Relaxed structures from a DFT study of HI adsorbed on Si-terminated TaSi2(10-12) precovered with 6.5 I per nm²

They can include metastable forms and reference structures, such as a clean host or a free molecule. Learned potentials proposed many of the starting structures, and made any amorphous part.

A slab (HI11Si60Ta27), relaxed in rev-vdW-DF2 with the first 45 atoms held:
99
Lattice="14.3049 0 0 -4.6427 10.6756 0 0 0 27.5" pbc="T T F"
Si 10.787 1.638 6
Si 6.519 2.264 6.038
Si -0.298 5.197 6
Si 9.74 5.822 6.038
Si 2.923 8.755 6
Si -1.344 9.381 6.038
Si 13.721 0.529 6.488
Si 2.636 4.087 6.488
Si 5.857 7.646 6.488
Ta 8.317 0.564 6.88
Si 4.068 1.101 6.86
Ta 11.538 4.123 6.88
Si 7.289 4.66 6.86
Ta 0.454 7.681 6.88
Si 10.509 8.218 6.86
Ta 0.257 3.004 7.31
Ta 3.478 6.563 7.31
Ta 6.698 10.121 7.31
Ta 1.67 0.107 7.74
Ta 4.891 3.665 7.74
Ta 8.112 7.224 7.74
Si 9.069 3.049 7.759
Si -2.015 6.607 7.759
Si 1.205 10.166 7.759
Si 12.182 1.921 8.132
Si 1.098 5.48 8.132
Si 4.319 9.038 8.132
Si 6.761 2.045 8.581
Si 2.493 2.671 8.62
Si 9.981 5.604 8.581
Si 5.714 6.229 8.62
Si -1.103 9.162 8.581
Si 8.935 9.788 8.62
Si 9.695 0.936 9.069
Si -1.389 4.494 9.069
Si 1.831 8.053 9.069
Si 0.042 1.508 9.442
Si 3.263 5.067 9.442
Si 6.483 8.625 9.442
Ta 4.291 0.971 9.461
Ta 7.512 4.53 9.461
Ta 10.733 8.088 9.461
Ta 10.536 3.411 9.891
Ta -0.548 6.97 9.891
Ta 2.672 10.528 9.891
Ta 11.953 0.532 10.278
Si 5.07 3.457 10.327
Ta 0.868 4.09 10.282
Si 8.285 6.992 10.32
Ta 4.09 7.643 10.283
Si -2.805 10.578 10.31
Si 8.194 2.34 10.697
Si 11.408 5.86 10.693
Si 0.328 9.428 10.71
Si 4.918 10.214 11.141
Si 2.677 2.471 11.248
Si 12.776 3.102 11.152
Si 1.689 6.664 11.171
Si 9.097 9.565 11.244
Si 5.897 5.995 11.256
Si 5.706 1.366 11.721
Si -2.146 8.513 11.716
Si 8.925 4.891 11.781
Ta 0.265 1.435 11.966
Ta 3.489 4.995 11.975
Ta 6.699 8.545 11.978
Si 10.402 1.891 12.182
Si -0.656 5.441 12.198
Si 2.569 9.003 12.22
Ta 3.334 0.273 12.392
Ta 6.603 3.784 12.425
Ta 9.82 7.361 12.367
Ta 7.973 0.884 12.809
Si 12.177 0.312 12.899
Si 1.109 3.882 12.909
Ta 11.208 4.444 12.868
Si 4.343 7.441 12.907
Ta 0.101 7.994 12.923
Si 4.215 2.825 13.135
Si 7.463 6.381 13.108
Si -3.658 9.929 13.094
Si -2.156 6.776 13.546
Si 0.989 10.323 13.494
Si 12.934 2.593 13.716
Si 1.927 6.235 13.737
Si 5.143 9.854 13.716
Si 9.027 3.117 13.777
I 3.119 1.542 15.082
I 6.571 5.059 15.102
I 9.807 8.616 15.1
I 6.843 0.583 15.481
I 11.713 5.33 15.629
I -0.237 8.303 15.76
I -0.76 1.952 16.103
I 2.551 5.593 16.114
I 5.649 9.174 16.11
I 9.467 2.669 16.348
H 8.98 4.954 17.646
I 8.639 6.371 18.428

A slab (HI11Si60Ta27), relaxed in rev-vdW-DF2 with the first 45 atoms held:
99
Lattice="14.3049 0 0 -4.6427 10.6756 0 0 0 27.5" pbc="T T F"
Si 10.787 1.638 6
Si 6.519 2.264 6.038
Si -0.298 5.197 6
Si 9.74 5.822 6.038
Si 2.923 8.755 6
Si -1.344 9.381 6.038
Si 13.721 0.529 6.488
Si 2.636 4.087 6.488
Si 5.857 7.646 6.488
Ta 8.317 0.564 6.88
Si 4.068 1.101 6.86
Ta 11.538 4.123 6.88
Si 7.289 4.66 6.86
Ta 0.454 7.681 6.88
Si 10.509 8.218 6.86
Ta 0.257 3.004 7.31
Ta 3.478 6.563 7.31
Ta 6.698 10.121 7.31
Ta 1.67 0.107 7.74
Ta 4.891 3.665 7.74
Ta 8.112 7.224 7.74
Si 9.069 3.049 7.759
Si -2.015 6.607 7.759
Si 1.205 10.166 7.759
Si 12.182 1.921 8.132
Si 1.098 5.48 8.132
Si 4.319 9.038 8.132
Si 6.761 2.045 8.581
Si 2.493 2.671 8.62
Si 9.981 5.604 8.581
Si 5.714 6.229 8.62
Si -1.103 9.162 8.581
Si 8.935 9.788 8.62
Si 9.695 0.936 9.069
Si -1.389 4.494 9.069
Si 1.831 8.053 9.069
Si 0.042 1.508 9.442
Si 3.263 5.067 9.442
Si 6.483 8.625 9.442
Ta 4.291 0.971 9.461
Ta 7.512 4.53 9.461
Ta 10.733 8.088 9.461
Ta 10.536 3.411 9.891
Ta -0.548 6.97 9.891
Ta 2.672 10.528 9.891
Ta 11.955 0.528 10.276
Si 5.058 3.467 10.299
Ta 0.858 4.087 10.275
Si 8.263 6.998 10.323
Ta 4.096 7.644 10.299
Si -2.811 10.556 10.318
Si 8.195 2.318 10.684
Si 11.396 5.877 10.691
Si 0.319 9.422 10.684
Si 12.765 3.093 11.141
Si 1.707 6.613 11.145
Si 4.919 10.198 11.138
Si 2.572 2.4 11.171
Si 9.086 9.547 11.225
Si 5.891 6.039 11.293
Si 5.741 1.282 11.683
Si 8.901 4.901 11.717
Si -2.197 8.438 11.758
Ta 0.219 1.412 11.981
Ta 6.703 8.533 11.998
Ta 3.487 4.956 12.084
Si 10.394 1.887 12.208
Si -0.662 5.427 12.19
Si 2.54 9.004 12.164
Ta 3.315 0.198 12.441
Ta 6.529 3.781 12.373
Ta 9.734 7.349 12.407
Ta 7.956 0.838 12.811
Ta 11.151 4.392 12.813
Ta 0.087 7.942 12.809
Si 12.221 0.401 12.895
Si 4.148 2.587 12.923
Si 1.126 3.921 12.927
Si 4.371 7.604 12.949
Si -3.701 9.915 13.093
Si 7.402 6.298 13.287
Si 8.779 3.18 13.531
Si -2.25 6.676 13.507
Si 0.974 10.246 13.524
Si -1.126 2.969 13.733
Si 5.367 10.166 13.747
Si 2.183 6.68 13.768
I 4.889 4.185 14.734
I 9.614 8.69 15.067
I 2.828 0.873 15.23
I 6.861 0.513 15.525
I 10.098 4.052 15.525
I -0.957 7.555 15.523
I 7.004 6.523 15.891
I -0.627 2.638 16.202
I 5.916 10.254 16.234
I 2.634 6.584 16.3
I 6.882 3.669 18.352
H 6.711 2.461 19.44

A slab (HI11Si60Ta27), relaxed in rev-vdW-DF2 with the first 45 atoms held:
99
Lattice="14.3049 0 0 -4.6427 10.6756 0 0 0 27.5" pbc="T T F"
Si 10.787 1.638 6
Si 6.519 2.264 6.038
Si -0.298 5.197 6
Si 9.74 5.822 6.038
Si 2.923 8.755 6
Si -1.344 9.381 6.038
Si 13.721 0.529 6.488
Si 2.636 4.087 6.488
Si 5.857 7.646 6.488
Ta 8.317 0.564 6.88
Si 4.068 1.101 6.86
Ta 11.538 4.123 6.88
Si 7.289 4.66 6.86
Ta 0.454 7.681 6.88
Si 10.509 8.218 6.86
Ta 0.257 3.004 7.31
Ta 3.478 6.563 7.31
Ta 6.698 10.121 7.31
Ta 1.67 0.107 7.74
Ta 4.891 3.665 7.74
Ta 8.112 7.224 7.74
Si 9.069 3.049 7.759
Si -2.015 6.607 7.759
Si 1.205 10.166 7.759
Si 12.182 1.921 8.132
Si 1.098 5.48 8.132
Si 4.319 9.038 8.132
Si 6.761 2.045 8.581
Si 2.493 2.671 8.62
Si 9.981 5.604 8.581
Si 5.714 6.229 8.62
Si -1.103 9.162 8.581
Si 8.935 9.788 8.62
Si 9.695 0.936 9.069
Si -1.389 4.494 9.069
Si 1.831 8.053 9.069
Si 0.042 1.508 9.442
Si 3.263 5.067 9.442
Si 6.483 8.625 9.442
Ta 4.291 0.971 9.461
Ta 7.512 4.53 9.461
Ta 10.733 8.088 9.461
Ta 10.536 3.411 9.891
Ta -0.548 6.97 9.891
Ta 2.672 10.528 9.891
Ta 11.955 0.528 10.277
Si 5.058 3.467 10.299
Ta 0.859 4.088 10.275
Si 8.264 6.998 10.322
Ta 4.096 7.643 10.299
Si -2.811 10.556 10.318
Si 8.195 2.317 10.684
Si 11.396 5.877 10.69
Si 0.319 9.423 10.684
Si 12.766 3.093 11.141
Si 1.707 6.613 11.144
Si 4.918 10.199 11.138
Si 2.573 2.4 11.171
Si 9.086 9.547 11.225
Si 5.891 6.039 11.295
Si 5.74 1.284 11.681
Si 8.899 4.903 11.719
Si -2.197 8.438 11.758
Ta 0.22 1.412 11.981
Ta 6.702 8.532 11.998
Ta 3.488 4.957 12.085
Si 10.393 1.889 12.204
Si -0.662 5.427 12.19
Si 2.54 9.004 12.164
Ta 3.315 0.198 12.44
Ta 6.529 3.78 12.372
Ta 9.735 7.349 12.406
Ta 7.954 0.84 12.813
Ta 11.152 4.393 12.81
Ta 0.088 7.942 12.809
Si 12.217 0.402 12.897
Si 4.147 2.587 12.925
Si 1.126 3.921 12.928
Si 4.369 7.598 12.947
Si -3.702 9.914 13.093
Si 7.405 6.298 13.294
Si 8.78 3.18 13.531
Si -2.251 6.676 13.507
Si 0.973 10.248 13.522
Si -1.13 2.963 13.733
Si 5.354 10.153 13.735
Si 2.18 6.677 13.769
I 4.897 4.179 14.739
I 9.611 8.687 15.066
I 2.814 0.866 15.229
I 6.838 0.533 15.528
I 10.109 4.047 15.516
I -0.958 7.553 15.522
I 7.044 6.469 15.892
I -0.65 2.611 16.203
I 2.64 6.6 16.297
I 5.92 10.176 16.252
H 9.324 1.233 17.785
I 8.49 2.222 18.817

A slab (HI11Si60Ta27), relaxed in rev-vdW-DF2 with the first 45 atoms held:
99
Lattice="14.3049 0 0 -4.6427 10.6756 0 0 0 27.5" pbc="T T F"
Si 10.787 1.638 6
Si 6.519 2.264 6.038
Si -0.298 5.197 6
Si 9.74 5.822 6.038
Si 2.923 8.755 6
Si -1.344 9.381 6.038
Si 13.721 0.529 6.488
Si 2.636 4.087 6.488
Si 5.857 7.646 6.488
Ta 8.317 0.564 6.88
Si 4.068 1.101 6.86
Ta 11.538 4.123 6.88
Si 7.289 4.66 6.86
Ta 0.454 7.681 6.88
Si 10.509 8.218 6.86
Ta 0.257 3.004 7.31
Ta 3.478 6.563 7.31
Ta 6.698 10.121 7.31
Ta 1.67 0.107 7.74
Ta 4.891 3.665 7.74
Ta 8.112 7.224 7.74
Si 9.069 3.049 7.759
Si -2.015 6.607 7.759
Si 1.205 10.166 7.759
Si 12.182 1.921 8.132
Si 1.098 5.48 8.132
Si 4.319 9.038 8.132
Si 6.761 2.045 8.581
Si 2.493 2.671 8.62
Si 9.981 5.604 8.581
Si 5.714 6.229 8.62
Si -1.103 9.162 8.581
Si 8.935 9.788 8.62
Si 9.695 0.936 9.069
Si -1.389 4.494 9.069
Si 1.831 8.053 9.069
Si 0.042 1.508 9.442
Si 3.263 5.067 9.442
Si 6.483 8.625 9.442
Ta 4.291 0.971 9.461
Ta 7.512 4.53 9.461
Ta 10.733 8.088 9.461
Ta 10.536 3.411 9.891
Ta -0.548 6.97 9.891
Ta 2.672 10.528 9.891
Ta 11.955 0.524 10.274
Si 5.061 3.457 10.311
Ta 0.864 4.088 10.278
Si 8.266 7 10.323
Ta 4.094 7.635 10.282
Si -2.799 10.568 10.325
Si 8.185 2.314 10.691
Si 11.394 5.875 10.694
Si 0.316 9.432 10.689
Si 12.769 3.09 11.141
Si 1.699 6.633 11.136
Si 4.914 10.185 11.137
Si 2.613 2.412 11.196
Si 9.094 9.55 11.232
Si 5.873 6.02 11.322
Si 5.694 1.321 11.742
Si 8.89 4.896 11.741
Si -2.197 8.454 11.768
Ta 0.233 1.42 11.98
Ta 3.471 4.948 11.992
Ta 6.707 8.528 11.99
Si 10.403 1.876 12.2
Si -0.667 5.423 12.182
Si 2.547 8.986 12.161
Ta 6.525 3.768 12.419
Ta 9.736 7.347 12.409
Ta 3.318 0.225 12.466
Ta 7.961 0.806 12.813
Ta 11.157 4.39 12.818
Ta 0.089 7.935 12.8
Si 12.233 0.394 12.889
Si 1.134 3.921 12.918
Si 4.365 7.514 12.933
Si 4.14 2.703 13.084
Si -3.695 9.926 13.113
Si 7.376 6.306 13.31
Si 8.797 3.146 13.53
Si -2.243 6.683 13.507
Si 0.983 10.227 13.524
Si -1.139 2.953 13.729
Si 2.104 6.505 13.734
Si 5.393 10.159 13.734
I 5.42 3.589 15.114
I 9.611 8.672 15.066
I 2.825 0.757 15.271
I 7.005 0.219 15.546
I 10.037 4.11 15.525
I -0.941 7.561 15.512
I 6.876 6.619 15.826
I -0.581 2.615 16.211
I 2.546 6.105 16.206
I 6.008 10.373 16.212
H -1.65 4.449 17.752
I -2.389 5.504 18.793

A slab (HI11Si60Ta27), relaxed in rev-vdW-DF2 with the first 45 atoms held:
99
Lattice="14.3049 0 0 -4.6427 10.6756 0 0 0 27.5" pbc="T T F"
Si 10.787 1.638 6
Si 6.519 2.264 6.038
Si -0.298 5.197 6
Si 9.74 5.822 6.038
Si 2.923 8.755 6
Si -1.344 9.381 6.038
Si 13.721 0.529 6.488
Si 2.636 4.087 6.488
Si 5.857 7.646 6.488
Ta 8.317 0.564 6.88
Si 4.068 1.101 6.86
Ta 11.538 4.123 6.88
Si 7.289 4.66 6.86
Ta 0.454 7.681 6.88
Si 10.509 8.218 6.86
Ta 0.257 3.004 7.31
Ta 3.478 6.563 7.31
Ta 6.698 10.121 7.31
Ta 1.67 0.107 7.74
Ta 4.891 3.665 7.74
Ta 8.112 7.224 7.74
Si 9.069 3.049 7.759
Si -2.015 6.607 7.759
Si 1.205 10.166 7.759
Si 12.182 1.921 8.132
Si 1.098 5.48 8.132
Si 4.319 9.038 8.132
Si 6.761 2.045 8.581
Si 2.493 2.671 8.62
Si 9.981 5.604 8.581
Si 5.714 6.229 8.62
Si -1.103 9.162 8.581
Si 8.935 9.788 8.62
Si 9.695 0.936 9.069
Si -1.389 4.494 9.069
Si 1.831 8.053 9.069
Si 0.042 1.508 9.442
Si 3.263 5.067 9.442
Si 6.483 8.625 9.442
Ta 4.291 0.971 9.461
Ta 7.512 4.53 9.461
Ta 10.733 8.088 9.461
Ta 10.536 3.411 9.891
Ta -0.548 6.97 9.891
Ta 2.672 10.528 9.891
Ta 11.955 0.527 10.276
Si 5.058 3.467 10.298
Ta 0.859 4.088 10.276
Si 8.263 6.999 10.322
Ta 4.096 7.644 10.3
Si -2.811 10.556 10.318
Si 8.195 2.318 10.682
Si 11.396 5.876 10.691
Si 0.319 9.423 10.685
Si 12.765 3.093 11.142
Si 1.706 6.613 11.144
Si 4.92 10.199 11.138
Si 2.573 2.399 11.169
Si 9.087 9.547 11.225
Si 5.89 6.039 11.297
Si 5.739 1.284 11.683
Si 8.9 4.903 11.719
Si -2.198 8.438 11.758
Ta 0.22 1.412 11.98
Ta 6.703 8.533 11.998
Ta 3.486 4.956 12.084
Si 10.394 1.886 12.206
Si -0.663 5.429 12.191
Si 2.54 9.007 12.163
Ta 3.314 0.199 12.441
Ta 6.529 3.78 12.37
Ta 9.734 7.349 12.407
Ta 7.956 0.84 12.809
Ta 11.152 4.391 12.813
Ta 0.086 7.945 12.813
Si 12.22 0.4 12.895
Si 4.145 2.588 12.925
Si 1.125 3.919 12.927
Si 4.369 7.604 12.951
Si -3.702 9.916 13.095
Si 7.403 6.298 13.293
Si 8.781 3.179 13.526
Si -2.252 6.675 13.508
Si 0.973 10.252 13.525
Si -1.129 2.962 13.734
Si 5.363 10.159 13.747
Si 2.17 6.668 13.755
I 4.908 4.168 14.742
I 9.6 8.693 15.065
I 2.829 0.859 15.232
I 6.874 0.521 15.522
I 10.099 4.035 15.528
I -0.982 7.576 15.521
I 7.028 6.485 15.888
I -0.63 2.62 16.2
I 5.899 10.213 16.235
I 2.628 6.526 16.314
H 1.462 8.344 17.859
I 0.631 9.351 18.869

A slab (I10Si60Ta27), relaxed in rev-vdW-DF2 with the first 45 atoms held:
97
Lattice="14.3049 0 0 -4.6427 10.6756 0 0 0 27.5" pbc="T T F"
Si 10.787 1.638 6
Si 6.519 2.264 6.038
Si -0.298 5.197 6
Si 9.74 5.822 6.038
Si 2.923 8.755 6
Si -1.344 9.381 6.038
Si 13.721 0.529 6.488
Si 2.636 4.087 6.488
Si 5.857 7.646 6.488
Ta 8.317 0.564 6.88
Si 4.068 1.101 6.86
Ta 11.538 4.123 6.88
Si 7.289 4.66 6.86
Ta 0.454 7.681 6.88
Si 10.509 8.218 6.86
Ta 0.257 3.004 7.31
Ta 3.478 6.563 7.31
Ta 6.698 10.121 7.31
Ta 1.67 0.107 7.74
Ta 4.891 3.665 7.74
Ta 8.112 7.224 7.74
Si 9.069 3.049 7.759
Si -2.015 6.607 7.759
Si 1.205 10.166 7.759
Si 12.182 1.921 8.132
Si 1.098 5.48 8.132
Si 4.319 9.038 8.132
Si 6.761 2.045 8.581
Si 2.493 2.671 8.62
Si 9.981 5.604 8.581
Si 5.714 6.229 8.62
Si -1.103 9.162 8.581
Si 8.935 9.788 8.62
Si 9.695 0.936 9.069
Si -1.389 4.494 9.069
Si 1.831 8.053 9.069
Si 0.042 1.508 9.442
Si 3.263 5.067 9.442
Si 6.483 8.625 9.442
Ta 4.291 0.971 9.461
Ta 7.512 4.53 9.461
Ta 10.733 8.088 9.461
Ta 10.536 3.411 9.891
Ta -0.548 6.97 9.891
Ta 2.672 10.528 9.891
Ta 11.954 0.527 10.275
Si 5.057 3.468 10.298
Ta 0.858 4.087 10.275
Si 8.263 6.999 10.322
Ta 4.095 7.644 10.298
Si -2.811 10.556 10.318
Si 8.195 2.318 10.684
Si 11.396 5.877 10.691
Si 0.319 9.423 10.685
Si 12.765 3.093 11.142
Si 1.707 6.614 11.145
Si 4.92 10.199 11.138
Si 2.572 2.399 11.171
Si 9.087 9.547 11.224
Si 5.89 6.039 11.296
Si 5.741 1.285 11.682
Si 8.9 4.903 11.719
Si -2.196 8.438 11.759
Ta 0.219 1.411 11.98
Ta 6.704 8.533 11.997
Ta 3.486 4.956 12.084
Si 10.395 1.885 12.206
Si -0.661 5.428 12.191
Si 2.542 9.003 12.165
Ta 3.315 0.199 12.441
Ta 6.528 3.781 12.371
Ta 9.735 7.35 12.407
Ta 7.956 0.837 12.812
Ta 11.152 4.391 12.813
Ta 0.088 7.943 12.811
Si 12.22 0.399 12.895
Si 4.147 2.588 12.922
Si 1.126 3.921 12.927
Si 4.374 7.605 12.948
Si -3.701 9.915 13.093
Si 7.404 6.299 13.292
Si 8.781 3.178 13.525
Si -2.252 6.676 13.507
Si 0.973 10.251 13.522
Si -1.126 2.963 13.734
Si 5.362 10.153 13.746
Si 2.184 6.682 13.768
I 4.893 4.183 14.735
I 9.61 8.689 15.067
I 2.823 0.861 15.233
I 6.868 0.52 15.531
I 10.101 4.035 15.527
I -0.955 7.552 15.522
I 7.034 6.481 15.889
I -0.628 2.623 16.202
I 5.911 10.216 16.233
I 2.643 6.599 16.298
